Relaxed structures: I4/mmm In(001) on F-43m GaN(100)

2 cells of In(001) on 2 of GaN(100), with [1-10] along [001]; the film is strained by −3.9% and −3.9% in the plane and +8.0% along its normal. The learned potential PET-MAD placed the film on the substrate, for up to three pairs of terminations. DFT then relaxed up to 6 Å on each side of the interface, with the rest of the substrate held and the rest of the film rigid, and the same atoms of each slab alone.

The interface (Ga18In10N18), relaxed in r2SCAN+rVV10:
46
Lattice="3.1795 3.1795 0 -3.1795 3.1795 0 0 0 44.8" pbc="T T F"
Ga -1.588 4.769 6.726
N -0.079 1.592 7.288
N 0.078 4.771 7.294
Ga -0.001 0.003 8.421
Ga 0.001 3.18 8.421
N -1.589 3.177 9.549
N 1.59 3.185 9.55
Ga -1.589 1.591 10.671
Ga 1.59 1.591 10.67
N 0 1.59 11.789
N 0 4.769 11.789
Ga 0 0 12.914
Ga 0 3.179 12.914
N -1.59 3.18 14.038
N 1.59 3.18 14.038
Ga -1.59 1.59 15.162
Ga 1.59 1.59 15.162
N 0 1.59 16.286
N 0 4.769 16.286
Ga 0 0 17.41
Ga 0 3.179 17.41
N -1.59 3.18 18.534
N 1.59 3.18 18.534
Ga -1.59 1.59 19.658
Ga 1.59 1.59 19.658
N 0 1.591 20.778
N -0.001 4.768 20.777
Ga 0.002 3.179 21.9
Ga 3.172 3.179 21.894
N -1.597 3.179 23.006
N 1.591 3.178 23.024
Ga -1.593 1.607 24.137
Ga -1.593 4.751 24.137
N -0.005 1.62 25.249
N -0.005 4.737 25.249
Ga 0.178 3.179 26.355
In 2.91 3.179 26.713
In -1.289 3.16 28.616
In 0.261 1.569 30.627
In 0.26 4.758 30.627
In -1.224 3.167 33.133
In 1.955 3.167 33.133
In 0.365 1.569 35.64
In 0.365 4.749 35.64
In -1.225 3.162 38.138
In 1.954 3.162 38.138

The strained slab of I4/mmm In(001) alone (In10), relaxed in r2SCAN+rVV10:
10
Lattice="3.1795 3.1795 0 -3.1795 3.1795 0 0 0 23.04" pbc="T T F"
In -1.333 3.138 6.544
In 1.846 3.139 6.535
In 0.259 1.548 8.99
In 0.259 4.727 8.987
In -1.27 3.171 11.515
In 1.91 3.171 11.515
In 0.319 1.573 14.023
In 0.319 4.752 14.023
In -1.271 3.166 16.52
In 1.909 3.166 16.52

The interface (Ga18In10N18), relaxed in r2SCAN+rVV10:
46
Lattice="3.1795 3.1795 0 -3.1795 3.1795 0 0 0 44.8" pbc="T T F"
N -0.064 1.591 6.548
Ga 0.005 0.264 7.759
Ga 0.005 2.916 7.764
N -1.59 3.185 8.866
N 1.591 3.177 8.867
Ga -1.572 4.77 10.004
Ga 1.573 4.77 10
N 0 1.59 11.107
N 0.001 4.77 11.121
Ga 0 0 12.241
Ga 0 3.179 12.241
N -1.59 3.18 13.365
N 1.59 3.18 13.365
Ga -1.59 1.59 14.489
Ga 1.59 1.59 14.489
N 0 1.59 15.613
N 0 4.769 15.613
Ga 0 0 16.738
Ga 0 3.179 16.738
N -1.59 3.18 17.862
N 1.59 3.18 17.862
Ga -1.59 1.59 18.986
Ga 1.59 1.59 18.986
N 0 1.59 20.11
N 0 4.769 20.11
Ga 0.001 3.179 21.227
Ga 3.177 3.179 21.227
N -1.59 3.179 22.342
N 1.589 3.179 22.352
Ga -1.591 1.598 23.465
Ga -1.591 4.761 23.465
N -0.001 1.59 24.581
N -0.001 4.769 24.581
Ga 0.036 3.179 25.72
Ga 3.141 3.179 25.719
N -1.592 3.179 26.782
In 1.587 1.709 28.141
In 1.587 4.648 28.139
In -0.006 1.57 30.829
In -0.005 4.749 30.828
In -1.572 3.13 33.467
In 1.608 3.13 33.467
In 0.017 1.532 35.975
In 0.017 4.711 35.975
In -1.573 3.125 38.472
In 1.606 3.125 38.472
